Relaxed structures: Fm-3m Na2Te(111) on P63/mmc MoSe2(0001)

3 cells of Na2Te(111) on 7 of MoSe2(0001), with [1-21] along [5-4-10]; the film is strained by −1.0% and −1.0% in the plane and +0.8% along its normal. The learned potential PET-MAD placed the film on the substrate, for up to three pairs of terminations. DFT then relaxed up to 6 Å on each side of the interface, with the rest of the substrate held and the rest of the film rigid, and the same atoms of each slab alone.

The interface (28 Mo, 30 Na, 56 Se and 15 Te atoms), relaxed in r2SCAN+rVV10:
129
Lattice="-1.655 8.5995 0 -6.6199 -5.733 0 0 0 60.48" pbc="T T F"
Se -6.615 -1.911 7.913
Se -3.305 -1.911 7.913
Se -4.96 0.955 7.913
Se -1.65 0.955 7.913
Se -6.615 3.822 7.913
Se -3.305 3.822 7.913
Se -1.65 6.688 7.913
Mo -6.617 -3.823 9.567
Mo -4.962 -0.956 9.567
Mo -1.652 -0.956 9.567
Mo -6.617 1.91 9.567
Mo -3.307 1.91 9.567
Mo -4.962 4.777 9.567
Mo -1.652 4.777 9.567
Se -6.617 -1.912 11.216
Se -3.307 -1.912 11.216
Se -4.962 0.954 11.216
Se -1.653 0.954 11.216
Se -6.617 3.821 11.216
Se -3.308 3.821 11.216
Se -1.653 6.687 11.216
Se -6.62 -3.822 14.501
Se -4.965 -0.955 14.501
Se -1.655 -0.956 14.501
Se -6.62 1.911 14.501
Se -3.31 1.911 14.501
Se -4.965 4.777 14.501
Se -1.655 4.777 14.501
Mo -6.62 -1.911 16.16
Mo -3.31 -1.911 16.16
Mo -4.965 0.956 16.16
Mo -1.655 0.955 16.16
Mo -6.62 3.822 16.16
Mo -3.31 3.822 16.16
Mo -1.655 6.689 16.16
Se -6.62 -3.822 17.82
Se -4.965 -0.955 17.82
Se -1.655 -0.956 17.82
Se -6.62 1.911 17.82
Se -3.31 1.911 17.82
Se -4.965 4.777 17.82
Se -1.655 4.777 17.82
Se -6.62 -1.911 21.064
Se -3.31 -1.911 21.064
Se -4.965 0.956 21.064
Se -1.655 0.955 21.064
Se -6.62 3.822 21.064
Se -3.31 3.822 21.064
Se -1.655 6.689 21.064
Mo -6.62 -3.822 22.723
Mo -4.965 -0.955 22.723
Mo -1.655 -0.956 22.723
Mo -6.62 1.911 22.723
Mo -3.31 1.911 22.723
Mo -4.965 4.777 22.723
Mo -1.655 4.777 22.723
Se -6.62 -1.911 24.383
Se -3.31 -1.911 24.383
Se -4.965 0.956 24.383
Se -1.655 0.955 24.383
Se -6.62 3.822 24.383
Se -3.31 3.822 24.383
Se -1.655 6.689 24.383
Se -6.629 -3.823 27.629
Se -4.979 -0.957 27.618
Se -1.657 -0.956 27.617
Se -6.628 1.907 27.633
Se -3.314 1.907 27.629
Se -4.972 4.767 27.618
Se -1.665 4.77 27.629
Mo -6.627 -1.914 29.286
Mo -3.318 -1.916 29.259
Mo -4.964 0.945 29.283
Mo -1.662 0.949 29.285
Mo -6.627 3.827 29.283
Mo -3.32 3.817 29.286
Mo -1.672 6.679 29.282
Se -6.627 -3.823 30.948
Se -4.965 -0.963 30.934
Se -1.67 -0.964 30.933
Se -6.628 1.907 30.921
Se -3.315 1.904 30.949
Se -4.972 4.782 30.934
Se -1.666 4.772 30.95
Na -3.308 -1.964 33.734
Na -1.653 2.814 33.718
Na -6.617 1.856 33.883
Te -6.07 -1.019 34.749
Te -1.105 -0.046 34.749
Te -4.402 3.769 34.748
Na -5.515 -3.865 35.851
Na -3.848 0.897 35.851
Na -2.213 5.671 35.851
Na -6.067 -1.012 37.908
Na -1.1 -0.055 37.908
Na -4.41 3.764 37.908
Te -5.513 -3.879 38.99
Te -3.858 0.899 38.99
Te -2.203 5.676 38.99
Na -3.307 -1.968 40.053
Na -6.617 1.854 40.053
Na -1.652 2.809 40.053
Na -5.513 -3.878 42.13
Na -3.858 0.899 42.13
Na -2.203 5.676 42.13
Te -3.307 -1.968 43.194
Te -6.616 1.854 43.194
Te -1.652 2.81 43.194
Na -6.065 -1.013 44.257
Na -1.1 -0.057 44.257
Na -4.41 3.765 44.257
Na -3.306 -1.967 46.333
Na -6.616 1.855 46.333
Na -1.651 2.81 46.333
Te -6.065 -1.012 47.397
Te -1.1 -0.057 47.397
Te -4.41 3.765 47.397
Na -5.51 -3.876 48.464
Na -3.855 0.902 48.464
Na -2.2 5.679 48.464
Na -6.072 -1.019 50.516
Na -1.107 -0.063 50.516
Na -4.417 3.759 50.516
Te -5.517 -3.884 51.633
Te -3.862 0.894 51.633
Te -2.207 5.671 51.633
Na -3.311 -1.971 52.537
Na -6.621 1.851 52.537
Na -1.656 2.807 52.537

The strained slab of Fm-3m Na2Te(111) alone (30 Na and 15 Te atoms), relaxed in r2SCAN+rVV10:
45
Lattice="-1.655 8.5995 0 -6.6199 -5.733 0 0 0 32" pbc="T T F"
Na -3.311 -1.964 6.672
Na -6.618 1.856 6.673
Na -1.656 2.812 6.664
Te -6.068 -1.01 7.567
Te -1.102 -0.051 7.564
Te -4.412 3.77 7.567
Na -5.518 -3.868 8.672
Na -3.86 0.897 8.669
Na -2.207 5.681 8.669
Na -6.071 -1.02 10.724
Na -1.107 -0.062 10.721
Na -4.413 3.758 10.722
Te -5.516 -3.884 11.789
Te -3.861 0.893 11.789
Te -2.206 5.671 11.789
Na -3.309 -1.973 12.852
Na -6.619 1.849 12.852
Na -1.654 2.804 12.852
Na -5.515 -3.884 14.929
Na -3.86 0.894 14.929
Na -2.205 5.671 14.929
Te -3.309 -1.973 15.993
Te -6.619 1.849 15.993
Te -1.654 2.804 15.993
Na -6.068 -1.018 17.056
Na -1.103 -0.062 17.056
Na -4.413 3.76 17.056
Na -3.308 -1.973 19.132
Na -6.618 1.849 19.132
Na -1.653 2.805 19.132
Te -6.067 -1.017 20.196
Te -1.102 -0.062 20.196
Te -4.412 3.76 20.196
Na -5.512 -3.881 21.263
Na -3.857 0.897 21.263
Na -2.203 5.674 21.263
Na -6.074 -1.024 23.316
Na -1.109 -0.069 23.316
Na -4.419 3.753 23.316
Te -5.52 -3.889 24.432
Te -3.865 0.889 24.432
Te -2.21 5.666 24.432
Na -3.313 -1.976 25.336
Na -6.623 1.846 25.336
Na -1.658 2.801 25.336
